Relaxed structures from a DFT study of these cases:
- dichlorobis(cyclopentadienyl)hafnium adsorbed on bare Ru(0001)
- the reaction HfCp2Cl2 → Hf(C5H5)2Cl* + Cl* (HfCp2Cl2 = dichlorobis(cyclopentadienyl)hafnium) on bare Ru(0001)
- the reaction HfCp2Cl2 → C10H9Cl2Hf* + H* (by C-H scission; HfCp2Cl2 = dichlorobis(cyclopentadienyl)hafnium) on bare Ru(0001)
- the reaction HfCp2Cl2 → Hf(C5H5)Cl2* + C5H5* (HfCp2Cl2 = dichlorobis(cyclopentadienyl)hafnium) on bare Ru(0001)

They can include metastable forms and reference structures, such as a clean host or a free molecule. Learned potentials proposed many of the starting structures, and made any amorphous part.

A slab (C10Cl2H10HfRu64), relaxed in r2SCAN+rVV10 with the first 32 atoms held:
87
Lattice="10.788 0 0 -5.394 9.3427 0 0 0 27.5" pbc="T T F"
Ru 0 1.557 6
Ru 2.697 1.557 6
Ru 5.394 1.557 6
Ru 8.091 1.557 6
Ru -1.348 3.893 6
Ru 1.348 3.893 6
Ru 4.045 3.893 6
Ru 6.743 3.893 6
Ru -2.697 6.228 6
Ru 0 6.228 6
Ru 2.697 6.228 6
Ru 5.394 6.228 6
Ru -4.045 8.564 6
Ru -1.348 8.564 6
Ru 1.348 8.564 6
Ru 4.045 8.564 6
Ru 1.348 0.779 8.126
Ru 4.045 0.779 8.126
Ru 6.743 0.779 8.126
Ru 9.44 0.779 8.126
Ru 0 3.114 8.126
Ru 2.697 3.114 8.126
Ru 5.394 3.114 8.126
Ru 8.091 3.114 8.126
Ru -1.348 5.45 8.126
Ru 1.348 5.45 8.126
Ru 4.045 5.45 8.126
Ru 6.743 5.45 8.126
Ru -2.697 7.786 8.126
Ru 0 7.786 8.126
Ru 2.697 7.786 8.126
Ru 5.394 7.786 8.126
Ru 2.698 1.559 10.232
Ru 1.348 3.892 10.242
Ru -0.006 6.227 10.246
Ru -4.046 8.577 10.234
Ru 1.351 8.568 10.248
Ru -0.004 1.557 10.251
Ru 5.398 1.557 10.257
Ru 8.085 1.559 10.255
Ru -1.356 3.895 10.256
Ru 4.048 3.897 10.259
Ru 6.741 3.89 10.27
Ru -2.687 6.229 10.253
Ru 2.696 6.232 10.253
Ru 5.382 6.227 10.25
Ru -1.347 8.565 10.261
Ru 4.04 8.567 10.265
Ru 1.365 0.769 12.3
Ru 4.049 0.778 12.295
Ru 6.702 0.779 12.305
Ru 0.021 3.143 12.32
Ru 2.681 3.132 12.324
Ru 5.411 3.108 12.3
Ru 8.062 3.132 12.297
Ru -1.349 5.445 12.296
Ru 6.739 5.406 12.288
Ru 1.343 5.495 12.29
Ru 4.036 5.451 12.295
Ru -2.703 7.787 12.314
Ru 0.021 7.793 12.298
Ru 2.666 7.762 12.291
Ru 5.404 7.773 12.304
Ru 9.448 0.782 12.37
H 8.553 0.753 14.063
Cl -4.082 7.407 14.415
Cl 1.336 3.238 14.455
C 9.392 0.719 14.824
H 4.119 1.952 14.92
H -1.323 8.626 14.927
Hf 1.167 0.671 15.137
H 4.113 7.881 15.245
H -1.221 2.87 15.357
C 3.592 1.33 15.632
C 9.717 1.839 15.639
C 4.291 8.892 15.58
C -1.826 9.268 15.637
C 2.8 1.787 16.719
C -2.635 8.845 16.725
C -0.536 1.368 16.845
C 4.839 9.285 16.809
H 2.626 2.818 16.985
H -2.846 7.822 16.996
C 2.324 0.655 17.412
H 5.164 8.621 17.595
H -0.196 1.983 17.665
H 1.714 0.667 18.3

A slab (C10Cl2H10HfRu64), relaxed in r2SCAN+rVV10 with the first 32 atoms held:
87
Lattice="10.788 0 0 -5.394 9.3427 0 0 0 27.5" pbc="T T F"
Ru 0 1.557 6
Ru 2.697 1.557 6
Ru 5.394 1.557 6
Ru 8.091 1.557 6
Ru -1.348 3.893 6
Ru 1.348 3.893 6
Ru 4.045 3.893 6
Ru 6.743 3.893 6
Ru -2.697 6.228 6
Ru 0 6.228 6
Ru 2.697 6.228 6
Ru 5.394 6.228 6
Ru -4.045 8.564 6
Ru -1.348 8.564 6
Ru 1.348 8.564 6
Ru 4.045 8.564 6
Ru 1.348 0.779 8.126
Ru 4.045 0.779 8.126
Ru 6.743 0.779 8.126
Ru 9.44 0.779 8.126
Ru 0 3.114 8.126
Ru 2.697 3.114 8.126
Ru 5.394 3.114 8.126
Ru 8.091 3.114 8.126
Ru -1.348 5.45 8.126
Ru 1.348 5.45 8.126
Ru 4.045 5.45 8.126
Ru 6.743 5.45 8.126
Ru -2.697 7.786 8.126
Ru 0 7.786 8.126
Ru 2.697 7.786 8.126
Ru 5.394 7.786 8.126
Ru 8.089 1.563 10.238
Ru 4.039 3.892 10.241
Ru 2.693 6.226 10.248
Ru -4.051 8.563 10.243
Ru -1.352 8.558 10.231
Ru 1.342 8.57 10.219
Ru 0.001 1.554 10.266
Ru 2.696 1.564 10.257
Ru 5.393 1.554 10.259
Ru -1.354 3.896 10.253
Ru 1.345 3.894 10.261
Ru 6.742 3.897 10.254
Ru -2.697 6.236 10.266
Ru -0.001 6.228 10.27
Ru 5.391 6.229 10.261
Ru 4.058 8.568 10.263
Ru 1.325 0.803 12.282
Ru 4.043 0.764 12.341
Ru 6.751 0.769 12.312
Ru 9.446 0.783 12.328
Ru 0.033 3.096 12.287
Ru 2.694 3.099 12.295
Ru 8.086 3.088 12.302
Ru 5.357 3.152 12.285
Ru 4.077 5.443 12.285
Ru 6.695 5.464 12.294
Ru -2.721 7.794 12.309
Ru 0.005 7.81 12.288
Ru 2.691 7.784 12.277
Ru 5.399 7.775 12.291
Ru -1.383 5.449 12.362
Ru 1.348 5.459 12.369
H 2.305 5.03 14.017
H 3.735 1.11 14.189
Cl 8.085 1.54 14.286
H 2.956 7.619 14.6
H -3.397 8.376 14.604
C 1.75 5.718 14.729
C 3.902 0.193 14.821
Cl -1.939 5.3 14.751
Hf -0.32 7.224 14.863
C 2.22 7.01 15.125
C -2.484 8.58 15.163
H 0.465 4.25 15.787
C 0.954 5.211 15.787
C 4.876 0.195 15.854
H 5.751 0.827 15.882
C 1.679 7.302 16.385
C -2.136 8.014 16.414
C 0.885 6.188 16.794
H -2.695 7.255 16.938
C -0.949 8.633 16.853
H 1.861 8.202 16.951
H 0.353 6.095 17.729
H -0.446 8.439 17.787

A slab (C10Cl2H10HfRu64), relaxed in r2SCAN+rVV10 with the first 32 atoms held:
87
Lattice="10.788 0 0 -5.394 9.3427 0 0 0 27.5" pbc="T T F"
Ru 0 1.557 6
Ru 2.697 1.557 6
Ru 5.394 1.557 6
Ru 8.091 1.557 6
Ru -1.348 3.893 6
Ru 1.348 3.893 6
Ru 4.045 3.893 6
Ru 6.743 3.893 6
Ru -2.697 6.228 6
Ru 0 6.228 6
Ru 2.697 6.228 6
Ru 5.394 6.228 6
Ru -4.045 8.564 6
Ru -1.348 8.564 6
Ru 1.348 8.564 6
Ru 4.045 8.564 6
Ru 1.348 0.779 8.126
Ru 4.045 0.779 8.126
Ru 6.743 0.779 8.126
Ru 9.44 0.779 8.126
Ru 0 3.114 8.126
Ru 2.697 3.114 8.126
Ru 5.394 3.114 8.126
Ru 8.091 3.114 8.126
Ru -1.348 5.45 8.126
Ru 1.348 5.45 8.126
Ru 4.045 5.45 8.126
Ru 6.743 5.45 8.126
Ru -2.697 7.786 8.126
Ru 0 7.786 8.126
Ru 2.697 7.786 8.126
Ru 5.394 7.786 8.126
Ru -0.004 1.554 10.245
Ru 2.692 1.561 10.242
Ru -1.344 3.89 10.228
Ru 1.35 3.898 10.239
Ru 6.732 3.886 10.25
Ru -1.352 8.56 10.25
Ru 1.349 8.565 10.246
Ru 5.396 1.561 10.251
Ru 8.087 1.554 10.262
Ru 4.047 3.899 10.253
Ru -2.696 6.242 10.252
Ru -0.001 6.232 10.267
Ru 2.696 6.236 10.262
Ru 5.387 6.234 10.274
Ru -4.05 8.561 10.256
Ru 4.04 8.562 10.26
Ru 1.38 0.786 12.321
Ru 4.079 0.755 12.287
Ru 6.708 0.763 12.292
Ru -0.012 3.129 12.283
Ru 2.706 3.092 12.32
Ru 5.382 3.113 12.292
Ru 8.075 3.129 12.301
Ru 1.343 5.445 12.34
Ru -1.366 5.451 12.305
Ru 4.059 5.472 12.299
Ru 6.704 5.472 12.292
Ru -2.702 7.796 12.295
Ru 0.005 7.816 12.296
Ru 2.685 7.783 12.302
Ru 5.384 7.764 12.299
Ru 9.439 0.792 12.36
H 8.947 0.182 14.176
H 1.835 5.895 14.328
Cl 2.149 1.912 14.44
Cl -2.472 4.483 14.384
C 9.382 0.88 14.934
Hf -0.13 3.147 15.041
C 1.275 5.343 15.101
H -0.672 6.396 15.144
H 7.609 2.123 15.439
H -4.836 9.281 15.351
C 0.005 5.695 15.607
C -0.223 0.612 15.667
C 8.592 1.774 15.71
H 2.858 4.013 15.923
C 1.867 4.426 16.011
C -0.252 1.372 16.847
C -0.215 4.967 16.792
C 9.303 2.086 16.879
C 0.953 4.2 17.055
H -1.098 5.026 17.409
H 0.509 1.372 17.611
H 8.961 2.727 17.676
H 1.121 3.578 17.92

A slab (C10Cl2H10HfRu64), relaxed in r2SCAN+rVV10 with the first 32 atoms held:
87
Lattice="10.788 0 0 -5.394 9.3427 0 0 0 27.5" pbc="T T F"
Ru 0 1.557 6
Ru 2.697 1.557 6
Ru 5.394 1.557 6
Ru 8.091 1.557 6
Ru -1.348 3.893 6
Ru 1.348 3.893 6
Ru 4.045 3.893 6
Ru 6.743 3.893 6
Ru -2.697 6.228 6
Ru 0 6.228 6
Ru 2.697 6.228 6
Ru 5.394 6.228 6
Ru -4.045 8.564 6
Ru -1.348 8.564 6
Ru 1.348 8.564 6
Ru 4.045 8.564 6
Ru 1.348 0.779 8.126
Ru 4.045 0.779 8.126
Ru 6.743 0.779 8.126
Ru 9.44 0.779 8.126
Ru 0 3.114 8.126
Ru 2.697 3.114 8.126
Ru 5.394 3.114 8.126
Ru 8.091 3.114 8.126
Ru -1.348 5.45 8.126
Ru 1.348 5.45 8.126
Ru 4.045 5.45 8.126
Ru 6.743 5.45 8.126
Ru -2.697 7.786 8.126
Ru 0 7.786 8.126
Ru 2.697 7.786 8.126
Ru 5.394 7.786 8.126
Ru -0.003 1.548 10.249
Ru -1.354 3.897 10.244
Ru 1.349 3.888 10.236
Ru 0.002 6.23 10.245
Ru 2.692 6.226 10.236
Ru -1.341 8.567 10.211
Ru 1.339 8.569 10.248
Ru 4.05 8.565 10.235
Ru 2.69 1.558 10.27
Ru 5.392 1.571 10.257
Ru 8.088 1.559 10.257
Ru 4.041 3.89 10.256
Ru 6.735 3.891 10.253
Ru -2.716 6.239 10.258
Ru 5.399 6.233 10.279
Ru -4.052 8.559 10.3
Ru 4.07 0.8 12.313
Ru 6.758 0.812 12.283
Ru 9.406 0.816 12.286
Ru -0.028 3.149 12.282
Ru 2.702 3.141 12.29
Ru 5.379 3.093 12.293
Ru 8.105 3.084 12.288
Ru -1.329 5.427 12.269
Ru 1.318 5.41 12.285
Ru 4.003 5.43 12.314
Ru -2.675 7.787 12.343
Ru 0.004 7.773 12.294
Ru 2.68 7.794 12.28
Ru 1.322 0.793 12.38
Ru 6.761 5.439 12.372
Ru 5.379 7.758 12.42
H 1.104 1.863 14.051
H 6.839 4.56 14.2
Cl 3.872 7.016 14.241
Cl -1.299 8.547 14.352
H 9.719 0.404 14.81
C 1.08 1.031 14.811
H -1.519 5.605 14.812
Hf -3.792 7.907 14.883
C 7.056 5.354 14.952
C -0.104 0.409 15.305
C -2.444 5.783 15.351
H 3.081 1.288 15.746
C 2.083 0.884 15.81
H 5.083 5.535 15.97
C 6.135 5.763 15.957
C -5.206 9.178 16.55
C -2.569 6.488 16.566
C 1.545 0.138 16.868
C 6.856 6.442 16.955
H -1.761 6.951 17.113
H 4.889 8.622 17.163
H -3.33 9.2 17.772
H 6.444 6.855 17.862

A slab (C10Cl2H10HfRu64), relaxed in r2SCAN+rVV10 with the first 32 atoms held:
87
Lattice="10.788 0 0 -5.394 9.3427 0 0 0 27.5" pbc="T T F"
Ru 0 1.557 6
Ru 2.697 1.557 6
Ru 5.394 1.557 6
Ru 8.091 1.557 6
Ru -1.348 3.893 6
Ru 1.348 3.893 6
Ru 4.045 3.893 6
Ru 6.743 3.893 6
Ru -2.697 6.228 6
Ru 0 6.228 6
Ru 2.697 6.228 6
Ru 5.394 6.228 6
Ru -4.045 8.564 6
Ru -1.348 8.564 6
Ru 1.348 8.564 6
Ru 4.045 8.564 6
Ru 1.348 0.779 8.126
Ru 4.045 0.779 8.126
Ru 6.743 0.779 8.126
Ru 9.44 0.779 8.126
Ru 0 3.114 8.126
Ru 2.697 3.114 8.126
Ru 5.394 3.114 8.126
Ru 8.091 3.114 8.126
Ru -1.348 5.45 8.126
Ru 1.348 5.45 8.126
Ru 4.045 5.45 8.126
Ru 6.743 5.45 8.126
Ru -2.697 7.786 8.126
Ru 0 7.786 8.126
Ru 2.697 7.786 8.126
Ru 5.394 7.786 8.126
Ru -0.001 1.556 10.243
Ru -1.352 3.897 10.243
Ru 1.353 3.897 10.247
Ru 4.039 3.899 10.246
Ru -2.692 6.231 10.246
Ru 2.696 6.225 10.247
Ru 5.385 6.225 10.24
Ru -4.042 8.571 10.244
Ru 2.691 1.561 10.261
Ru 5.391 1.558 10.262
Ru 8.093 1.561 10.259
Ru 6.741 3.898 10.251
Ru -0.002 6.226 10.261
Ru -1.348 8.568 10.263
Ru 1.347 8.566 10.263
Ru 4.045 8.564 10.251
Ru 1.353 0.818 12.297
Ru 4.034 0.779 12.306
Ru 6.746 0.785 12.302
Ru 9.429 0.804 12.294
Ru -0.007 3.114 12.307
Ru 2.676 3.102 12.3
Ru 5.382 3.079 12.287
Ru 8.105 3.099 12.293
Ru -1.314 5.44 12.297
Ru 1.322 5.442 12.299
Ru 6.749 5.431 12.33
Ru -2.655 7.814 12.298
Ru -0.009 7.781 12.306
Ru 2.657 7.799 12.288
Ru 5.376 7.809 12.324
Ru 4.032 5.448 12.435
C 6.466 6.833 14.304
C 4.865 5.095 14.517
C 6.318 5.378 14.48
C 4.151 6.356 14.513
H -3.394 7.36 14.504
C 5.141 7.457 14.473
H 4.468 4.175 14.918
H 7.083 4.709 14.86
H 3.157 6.49 14.911
H 4.961 8.456 14.856
H -1.948 6.654 16.144
H -3.292 8.993 16.118
Hf 5.713 6.418 16.65
C -2.656 6.99 16.89
C -3.365 8.225 16.877
Cl 5.47 4.21 17.501
Cl 3.677 7.314 17.492
C -4.165 8.278 18.036
C -3.024 6.292 18.057
H -2.679 5.311 18.343
H -4.841 9.074 18.302
C -3.973 7.076 18.758
H 6.308 6.795 19.668

A slab (C10Cl2H10HfRu64), relaxed in r2SCAN+rVV10 with the first 32 atoms held:
87
Lattice="10.788 0 0 -5.394 9.3427 0 0 0 27.5" pbc="T T F"
Ru 0 1.557 6
Ru 2.697 1.557 6
Ru 5.394 1.557 6
Ru 8.091 1.557 6
Ru -1.348 3.893 6
Ru 1.348 3.893 6
Ru 4.045 3.893 6
Ru 6.743 3.893 6
Ru -2.697 6.228 6
Ru 0 6.228 6
Ru 2.697 6.228 6
Ru 5.394 6.228 6
Ru -4.045 8.564 6
Ru -1.348 8.564 6
Ru 1.348 8.564 6
Ru 4.045 8.564 6
Ru 1.348 0.779 8.126
Ru 4.045 0.779 8.126
Ru 6.743 0.779 8.126
Ru 9.44 0.779 8.126
Ru 0 3.114 8.126
Ru 2.697 3.114 8.126
Ru 5.394 3.114 8.126
Ru 8.091 3.114 8.126
Ru -1.348 5.45 8.126
Ru 1.348 5.45 8.126
Ru 4.045 5.45 8.126
Ru 6.743 5.45 8.126
Ru -2.697 7.786 8.126
Ru 0 7.786 8.126
Ru 2.697 7.786 8.126
Ru 5.394 7.786 8.126
Ru 2.694 1.557 10.25
Ru -0.001 6.231 10.247
Ru 5.393 6.231 10.249
Ru 0 1.558 10.259
Ru 5.39 1.56 10.253
Ru 8.09 1.559 10.251
Ru -1.351 3.894 10.254
Ru 1.347 3.894 10.251
Ru 4.042 3.895 10.251
Ru 6.739 3.897 10.259
Ru -2.697 6.232 10.259
Ru 2.695 6.228 10.252
Ru -4.046 8.565 10.256
Ru -1.352 8.564 10.258
Ru 1.345 8.564 10.254
Ru 4.045 8.564 10.259
Ru 1.33 0.805 12.299
Ru 4.055 0.8 12.294
Ru 6.742 0.785 12.3
Ru 9.435 0.781 12.303
Ru 0.002 3.117 12.304
Ru 2.691 3.115 12.306
Ru 5.388 3.117 12.305
Ru 8.082 3.114 12.302
Ru -1.335 5.435 12.296
Ru 6.731 5.422 12.297
Ru 1.346 5.454 12.305
Ru 4.042 5.452 12.305
Ru 0.019 7.783 12.297
Ru 2.688 7.781 12.305
Ru 5.359 7.796 12.297
Ru -2.699 7.785 12.355
H -1.578 5.161 14.75
Cl -3.166 7.726 14.819
H 3.833 0.853 14.911
H 0.717 8.765 14.975
H 0.823 6.038 15.562
C 4.351 0.519 15.803
C -1.276 5.341 15.777
C 0.147 9.093 15.837
C -0.017 5.809 16.204
Hf -1.613 7.615 16.767
H 7.653 4.856 16.898
C -2.1 5.162 16.91
C 3.932 0.748 17.126
C 0.48 8.878 17.197
H 3.032 1.259 17.428
C -0.055 5.898 17.624
H 1.354 8.357 17.553
C 4.873 0.134 17.994
C -1.337 5.488 18.054
H 0.76 6.191 18.266
Cl -3.368 7.873 18.371
H 4.822 0.121 19.072
H -1.688 5.473 19.074

A slab (C10Cl2H10HfRu64), relaxed in r2SCAN+rVV10 with the first 32 atoms held:
87
Lattice="10.788 0 0 -5.394 9.3427 0 0 0 27.5" pbc="T T F"
Ru 0 1.557 6
Ru 2.697 1.557 6
Ru 5.394 1.557 6
Ru 8.091 1.557 6
Ru -1.348 3.893 6
Ru 1.348 3.893 6
Ru 4.045 3.893 6
Ru 6.743 3.893 6
Ru -2.697 6.228 6
Ru 0 6.228 6
Ru 2.697 6.228 6
Ru 5.394 6.228 6
Ru -4.045 8.564 6
Ru -1.348 8.564 6
Ru 1.348 8.564 6
Ru 4.045 8.564 6
Ru 1.348 0.779 8.126
Ru 4.045 0.779 8.126
Ru 6.743 0.779 8.126
Ru 9.44 0.779 8.126
Ru 0 3.114 8.126
Ru 2.697 3.114 8.126
Ru 5.394 3.114 8.126
Ru 8.091 3.114 8.126
Ru -1.348 5.45 8.126
Ru 1.348 5.45 8.126
Ru 4.045 5.45 8.126
Ru 6.743 5.45 8.126
Ru -2.697 7.786 8.126
Ru 0 7.786 8.126
Ru 2.697 7.786 8.126
Ru 5.394 7.786 8.126
Ru -1.352 3.891 10.247
Ru 1.348 3.896 10.249
Ru 6.741 3.895 10.249
Ru 0.007 6.231 10.249
Ru 5.385 6.236 10.243
Ru -4.051 8.558 10.231
Ru -1.348 8.564 10.232
Ru 1.343 8.559 10.247
Ru -0.008 1.563 10.251
Ru 2.699 1.571 10.269
Ru 5.392 1.568 10.276
Ru 8.091 1.561 10.26
Ru 4.036 3.89 10.251
Ru -2.707 6.231 10.255
Ru 2.704 6.236 10.272
Ru 4.043 8.564 10.252
Ru 1.316 0.777 12.306
Ru 4.045 0.791 12.32
Ru 6.738 0.812 12.292
Ru 9.442 0.808 12.313
Ru 2.668 3.124 12.295
Ru 5.414 3.105 12.287
Ru 8.074 3.13 12.296
Ru 0.003 3.161 12.285
Ru -1.346 5.408 12.283
Ru 1.321 5.417 12.287
Ru 6.758 5.452 12.288
Ru -2.709 7.781 12.314
Ru -0.032 7.788 12.297
Ru 5.42 7.778 12.307
Ru 4.052 5.45 12.373
Ru 2.67 7.806 12.357
H 4.147 4.479 14.021
H 1.471 1.085 14.279
Cl -1.372 8.573 14.261
H 9.623 1.792 14.488
Cl 2.148 8.354 14.686
C 4.368 5.325 14.752
H 6.613 5.302 14.823
C 0.699 0.626 14.931
Hf 4.605 7.852 14.88
C 10.154 1.074 15.115
C 5.671 5.583 15.283
H 2.349 5.678 15.601
C 3.42 5.75 15.715
C -4.358 9.139 16.028
H -3.404 8.658 16.176
C 9.684 0.551 16.346
C 5.511 6.187 16.539
H 8.705 0.718 16.766
C 4.115 6.31 16.801
C 5.328 9.139 16.92
H 6.312 6.491 17.195
H 3.668 6.729 17.689
H 5.289 8.637 17.873

A slab (C10Cl2H10HfRu64), relaxed in r2SCAN+rVV10 with the first 32 atoms held:
87
Lattice="10.788 0 0 -5.394 9.3427 0 0 0 27.5" pbc="T T F"
Ru 0 1.557 6
Ru 2.697 1.557 6
Ru 5.394 1.557 6
Ru 8.091 1.557 6
Ru -1.348 3.893 6
Ru 1.349 3.893 6
Ru 4.046 3.893 6
Ru 6.743 3.893 6
Ru -2.697 6.229 6
Ru 0 6.229 6
Ru 2.697 6.229 6
Ru 5.394 6.229 6
Ru -4.045 8.564 6
Ru -1.348 8.564 6
Ru 1.349 8.564 6
Ru 4.046 8.564 6
Ru 1.349 0.779 8.126
Ru 4.045 0.779 8.126
Ru 6.743 0.779 8.126
Ru 9.44 0.779 8.126
Ru 0 3.114 8.126
Ru 2.697 3.114 8.126
Ru 5.394 3.114 8.126
Ru 8.091 3.114 8.126
Ru -1.348 5.45 8.126
Ru 1.349 5.45 8.126
Ru 4.046 5.45 8.126
Ru 6.743 5.45 8.126
Ru -2.697 7.786 8.126
Ru 0 7.786 8.126
Ru 2.697 7.786 8.126
Ru 5.394 7.786 8.126
Ru 5.402 1.562 10.241
Ru -2.699 6.223 10.239
Ru 2.686 6.227 10.247
Ru -4.05 8.569 10.247
Ru -1.353 8.565 10.233
Ru 1.355 8.576 10.244
Ru 4.045 8.554 10.219
Ru 0.003 1.564 10.263
Ru 2.695 1.554 10.251
Ru 8.086 1.567 10.263
Ru -1.349 3.884 10.297
Ru 1.351 3.901 10.255
Ru 4.046 3.884 10.261
Ru 6.736 3.902 10.255
Ru -0.006 6.231 10.254
Ru 5.405 6.225 10.251
Ru 9.428 0.715 12.305
Ru 1.318 0.751 12.295
Ru 4.03 0.796 12.327
Ru 6.765 0.773 12.308
Ru 2.714 3.148 12.288
Ru 5.374 3.153 12.29
Ru -1.362 5.466 12.285
Ru 1.373 5.462 12.288
Ru 4.037 5.452 12.3
Ru 6.703 5.465 12.289
Ru 0.006 7.778 12.327
Ru 2.724 7.776 12.287
Ru 5.369 7.781 12.289
Ru 0.031 3.135 12.362
Ru 8.053 3.136 12.371
Ru -2.71 7.78 12.405
C 3.776 0.433 14.447
C -0.302 9.177 14.395
C -1.856 7.43 14.503
C -0.419 7.735 14.451
C -2.58 8.663 14.499
H 5.994 0.374 14.678
Hf 9.418 1.596 14.703
Cl 0.538 3.115 14.84
H 3.591 1.383 14.936
Cl 7.655 3.284 14.85
H -2.242 6.504 14.912
H 0.318 7.106 14.938
H -3.575 8.776 14.909
H 5.136 7.999 15.233
H 2.49 8.206 15.26
C 4.581 8.744 15.785
C 3.168 8.851 15.802
C 10.499 0.413 16.622
C 8.215 0.583 16.653
H 0.756 0.607 16.812
H 7.214 0.928 16.868
C 9.412 1.154 17.151
H 9.484 2.007 17.809

A slab (C10Cl2H10HfRu64), relaxed in r2SCAN+rVV10 with the first 32 atoms held:
87
Lattice="10.788 0 0 -5.394 9.3427 0 0 0 27.5" pbc="T T F"
Ru 0 1.557 6
Ru 2.697 1.557 6
Ru 5.394 1.557 6
Ru 8.091 1.557 6
Ru -1.348 3.893 6
Ru 1.348 3.893 6
Ru 4.045 3.893 6
Ru 6.743 3.893 6
Ru -2.697 6.228 6
Ru 0 6.228 6
Ru 2.697 6.228 6
Ru 5.394 6.228 6
Ru -4.045 8.564 6
Ru -1.348 8.564 6
Ru 1.348 8.564 6
Ru 4.045 8.564 6
Ru 1.348 0.779 8.126
Ru 4.045 0.779 8.126
Ru 6.743 0.779 8.126
Ru 9.44 0.779 8.126
Ru 0 3.114 8.126
Ru 2.697 3.114 8.126
Ru 5.394 3.114 8.126
Ru 8.091 3.114 8.126
Ru -1.348 5.45 8.126
Ru 1.348 5.45 8.126
Ru 4.045 5.45 8.126
Ru 6.743 5.45 8.126
Ru -2.697 7.786 8.126
Ru 0 7.786 8.126
Ru 2.697 7.786 8.126
Ru 5.394 7.786 8.126
Ru 2.684 1.561 10.241
Ru -0.002 6.225 10.239
Ru 5.401 6.225 10.247
Ru -4.056 8.578 10.244
Ru -1.347 8.565 10.233
Ru 1.349 8.567 10.245
Ru 4.041 8.554 10.219
Ru 0.001 1.567 10.263
Ru 5.39 1.554 10.251
Ru 8.084 1.565 10.263
Ru -1.354 3.883 10.297
Ru 1.351 3.902 10.256
Ru 4.042 3.885 10.261
Ru 6.735 3.902 10.256
Ru -2.696 6.23 10.254
Ru 2.682 6.227 10.25
Ru 9.444 0.714 12.305
Ru 1.319 0.774 12.309
Ru 4.052 0.796 12.327
Ru 6.765 0.752 12.294
Ru 5.37 3.145 12.288
Ru 2.711 3.154 12.29
Ru -1.344 5.466 12.284
Ru 1.381 5.464 12.288
Ru 4.045 5.453 12.3
Ru 6.711 5.462 12.289
Ru -2.711 7.777 12.326
Ru 2.714 7.78 12.289
Ru 5.361 7.775 12.287
Ru 0.031 3.136 12.37
Ru 8.052 3.135 12.363
Ru 0.006 7.779 12.406
C -2.396 9.187 14.4
C 4.314 0.438 14.452
C -0.849 7.434 14.498
C -2.286 7.745 14.45
C -0.121 8.666 14.498
H 2.096 0.387 14.679
Hf 9.46 1.601 14.703
Cl 7.549 3.117 14.84
Cl 0.431 3.296 14.849
H 4.503 1.392 14.93
H -0.466 6.508 14.909
H -3.024 7.118 14.938
H 0.875 8.774 14.905
H 2.96 8.001 15.23
H 5.605 8.22 15.263
C 3.511 8.748 15.784
C 4.924 8.861 15.805
C 8.375 0.416 16.619
C -0.129 0.594 16.656
H 7.328 0.607 16.806
H 0.869 0.943 16.875
C 9.458 1.16 17.152
H 9.38 2.012 17.81

A slab (C10Cl2H10HfRu64), relaxed in r2SCAN+rVV10 with the first 32 atoms held:
87
Lattice="10.788 0 0 -5.394 9.3427 0 0 0 27.5" pbc="T T F"
Ru 0 1.557 6
Ru 2.697 1.557 6
Ru 5.394 1.557 6
Ru 8.091 1.557 6
Ru -1.348 3.893 6
Ru 1.348 3.893 6
Ru 4.045 3.893 6
Ru 6.743 3.893 6
Ru -2.697 6.228 6
Ru 0 6.228 6
Ru 2.697 6.228 6
Ru 5.394 6.228 6
Ru -4.045 8.564 6
Ru -1.348 8.564 6
Ru 1.348 8.564 6
Ru 4.045 8.564 6
Ru 1.348 0.779 8.126
Ru 4.045 0.779 8.126
Ru 6.743 0.779 8.126
Ru 9.44 0.779 8.126
Ru 0 3.114 8.126
Ru 2.697 3.114 8.126
Ru 5.394 3.114 8.126
Ru 8.091 3.114 8.126
Ru -1.348 5.45 8.126
Ru 1.348 5.45 8.126
Ru 4.045 5.45 8.126
Ru 6.743 5.45 8.126
Ru -2.697 7.786 8.126
Ru 0 7.786 8.126
Ru 2.697 7.786 8.126
Ru 5.394 7.786 8.126
Ru 2.693 1.56 10.233
Ru 8.094 1.558 10.234
Ru 4.036 3.893 10.248
Ru 6.743 3.898 10.244
Ru -2.701 6.226 10.244
Ru 0 6.226 10.233
Ru 2.703 6.229 10.247
Ru 5.39 6.231 10.244
Ru -4.051 8.572 10.248
Ru 4.048 8.56 10.247
Ru -0.002 1.564 10.257
Ru 5.381 1.552 10.265
Ru -1.35 3.894 10.278
Ru 1.343 3.891 10.256
Ru -1.35 8.578 10.266
Ru 1.357 8.559 10.285
Ru 1.325 0.798 12.292
Ru 4.038 0.783 12.328
Ru 6.71 0.784 12.322
Ru 9.483 0.791 12.289
Ru 0.017 3.104 12.306
Ru 2.669 3.125 12.293
Ru 5.38 3.139 12.304
Ru 8.102 3.114 12.304
Ru -1.343 5.441 12.303
Ru 1.359 5.407 12.289
Ru 4.055 5.433 12.313
Ru 6.719 5.463 12.287
Ru -2.726 7.785 12.304
Ru -0.019 7.813 12.32
Ru 5.413 7.786 12.314
Ru 2.684 7.792 12.423
H 4.08 6.987 13.355
Cl 6.611 2.369 14.346
Cl -1.455 7.104 14.353
C 2.179 8.074 14.413
H 2.283 0.261 14.97
H 8.568 0.655 14.969
H 3.636 2.566 14.973
H 1.011 6.245 14.951
Hf 0.09 9.276 15.095
C 1.437 7.19 15.262
C 2.568 9.154 15.271
C 3.073 0.53 15.659
C 3.785 1.745 15.661
C 1.33 7.732 16.56
C 2.041 8.964 16.566
C 4.739 1.693 16.712
C -1.814 9.065 16.711
H 5.435 2.474 16.973
H -2.158 8.076 16.969
H 7.578 0.275 17.414
C 4.588 0.455 17.375
H 0.832 7.275 17.402
H 5.152 0.123 18.232
